Relaxed crystal structures

Zr3Fe (Cmcm), relaxed in PBEsol:
{"group": "Cmcm", "cell": {"a": 3.247, "b": 10.705, "c": 8.822}, "sites": [["Zr", "4c", 0, 0.0806, 0.25], ["Zr", "8f", 0, 0.3624, 0.0591], ["Fe", "4c", 0, 0.7697, 0.25]]}
